Relaxed structures: Fm-3m Ni(100) on Pm-3m PrCd(100)

5 cells of Ni(100) on 2 of PrCd(100), with [031] along [011]; the film is strained by −0.7% and −0.7% in the plane and +0.8% along its normal. The learned potential PET-MAD placed the film on the substrate, for up to three pairs of terminations. DFT then relaxed up to 6 Å on each side of the interface, with the rest of the substrate held and the rest of the film rigid, and the same atoms of each slab alone.

The interface (6 Cd, 35 Ni and 6 Pr atoms), relaxed in r2SCAN+rVV10:
47
Lattice="3.8496 3.8496 0 -3.8496 3.8496 0 0 0 35.84" pbc="T T F"
Cd -1.919 5.766 6.642
Cd 1.93 5.766 6.642
Pr 0.003 3.841 8.518
Pr 0.003 7.691 8.518
Cd -1.919 1.925 10.518
Cd -1.919 5.774 10.518
Pr -3.847 3.849 12.478
Pr 0.003 3.849 12.477
Cd -1.924 5.774 14.329
Cd -1.923 1.924 14.364
Pr 0 3.85 16.455
Pr 0 7.698 16.455
Ni 1.919 5.765 18.566
Ni 0.39 1.2 18.759
Ni 1.204 3.443 18.757
Ni -1.217 4.236 18.757
Ni -0.403 6.479 18.755
Ni -0.416 2.698 20.438
Ni -2.714 3.43 20.438
Ni 2.7 4.248 20.438
Ni 0.402 4.982 20.437
Ni -1.931 5.764 20.488
Ni 0.375 1.147 22.196
Ni 1.151 3.458 22.196
Ni -1.164 4.221 22.196
Ni 1.918 5.765 22.198
Ni -0.388 6.532 22.196
Ni -0.391 2.685 23.944
Ni -2.701 3.455 23.944
Ni 2.688 4.225 23.944
Ni 0.378 4.995 23.944
Ni -1.931 5.765 23.944
Ni 0.379 1.145 25.692
Ni 1.148 3.455 25.692
Ni -1.161 4.225 25.692
Ni 1.918 5.765 25.692
Ni -0.392 6.535 25.692
Ni -0.391 2.685 27.441
Ni -2.701 3.455 27.441
Ni 2.688 4.225 27.441
Ni 0.378 4.995 27.441
Ni -1.931 5.765 27.441
Ni 0.379 1.145 29.19
Ni 1.148 3.455 29.19
Ni -1.161 4.225 29.19
Ni 1.918 5.765 29.19
Ni -0.392 6.535 29.19

The slab of Pm-3m PrCd(100) alone (6 Cd and 6 Pr atoms), relaxed in r2SCAN+rVV10:
12
Lattice="3.8496 3.8496 0 -3.8496 3.8496 0 0 0 23.04" pbc="T T F"
Cd -1.919 5.766 6.647
Cd 1.93 5.766 6.647
Pr 0.003 3.841 8.523
Pr 0.003 7.691 8.523
Cd -1.919 1.925 10.524
Cd -1.919 5.774 10.524
Pr -3.844 3.848 12.445
Pr 0.005 3.848 12.446
Cd -1.919 1.923 14.385
Cd -1.92 5.773 14.386
Pr -3.845 3.848 16.136
Pr 0.005 3.848 16.136

The strained slab of Fm-3m Ni(100) alone (35 Ni atoms), relaxed in r2SCAN+rVV10:
35
Lattice="3.8496 3.8496 0 -3.8496 3.8496 0 0 0 24" pbc="T T F"
Ni 0.379 1.145 6.797
Ni 1.149 3.455 6.797
Ni -1.161 4.225 6.797
Ni 1.918 5.765 6.797
Ni -0.391 6.535 6.797
Ni -0.391 2.685 8.487
Ni -2.701 3.455 8.487
Ni 2.688 4.225 8.487
Ni 0.379 4.995 8.487
Ni -1.931 5.765 8.487
Ni 0.379 1.145 10.25
Ni 1.149 3.455 10.25
Ni -1.161 4.225 10.25
Ni 1.918 5.765 10.25
Ni -0.391 6.535 10.25
Ni -0.391 2.685 12
Ni -2.701 3.455 12
Ni 2.688 4.225 12
Ni 0.379 4.995 12
Ni -1.931 5.765 12
Ni 0.379 1.145 13.749
Ni 1.149 3.455 13.749
Ni -1.161 4.225 13.749
Ni 1.918 5.765 13.749
Ni -0.391 6.535 13.749
Ni -0.391 2.685 15.497
Ni -2.701 3.455 15.497
Ni 2.688 4.225 15.497
Ni 0.379 4.995 15.497
Ni -1.931 5.765 15.497
Ni 0.379 1.145 17.246
Ni 1.149 3.455 17.246
Ni -1.161 4.225 17.246
Ni 1.918 5.765 17.246
Ni -0.391 6.535 17.246

The interface (6 Cd, 35 Ni and 6 Pr atoms), relaxed in r2SCAN+rVV10:
47
Lattice="3.8496 3.8496 0 -3.8496 3.8496 0 0 0 34.56" pbc="T T F"
Pr 0 3.844 6.526
Pr 0 7.694 6.526
Cd -1.923 5.771 8.326
Cd 1.927 5.771 8.326
Pr -0.001 0.002 10.387
Pr -0.001 3.852 10.387
Cd 1.662 1.829 12.378
Cd -1.666 2.03 12.379
Pr 0.137 4.16 14.233
Pr -0.144 7.403 14.234
Cd 1.483 1.722 15.633
Cd -1.493 2.144 15.633
Ni -0.39 0.757 17.538
Ni 0.378 3.111 17.537
Ni -1.931 3.859 17.554
Ni 1.081 5.363 17.629
Ni -1.094 6.206 17.63
Ni 1.143 1.554 19.278
Ni -1.156 2.315 19.278
Ni 1.918 3.86 19.289
Ni -0.411 4.615 19.309
Ni 0.398 6.954 19.309
Ni -0.39 0.782 21.04
Ni 0.377 3.088 21.04
Ni -1.932 3.86 21.049
Ni 1.151 5.399 21.038
Ni -1.164 6.17 21.038
Ni 1.148 1.55 22.789
Ni -1.162 2.32 22.789
Ni 1.918 3.86 22.789
Ni -0.392 4.63 22.789
Ni 0.378 6.939 22.789
Ni -0.392 0.78 24.538
Ni 0.378 3.09 24.538
Ni -1.932 3.86 24.538
Ni 1.148 5.4 24.538
Ni -1.162 6.17 24.538
Ni 1.148 1.55 26.287
Ni -1.162 2.32 26.287
Ni 1.918 3.86 26.287
Ni -0.392 4.63 26.287
Ni 0.378 6.939 26.287
Ni -0.392 0.78 28.035
Ni 0.378 3.09 28.035
Ni -1.932 3.86 28.035
Ni 1.148 5.4 28.035
Ni -1.162 6.17 28.035

The slab of Pm-3m PrCd(100) alone (6 Cd and 6 Pr atoms), relaxed in r2SCAN+rVV10:
12
Lattice="3.8496 3.8496 0 -3.8496 3.8496 0 0 0 23.04" pbc="T T F"
Pr 0 3.844 6.661
Pr 0 7.694 6.661
Cd -1.923 5.771 8.461
Cd 1.927 5.771 8.461
Pr -0.001 0.002 10.522
Pr -0.001 3.852 10.522
Cd -1.925 1.926 12.438
Cd 1.925 1.926 12.438
Pr -0.002 3.85 14.446
Pr 3.848 3.85 14.446
Cd 1.923 1.924 16.299
Cd 1.923 5.774 16.299
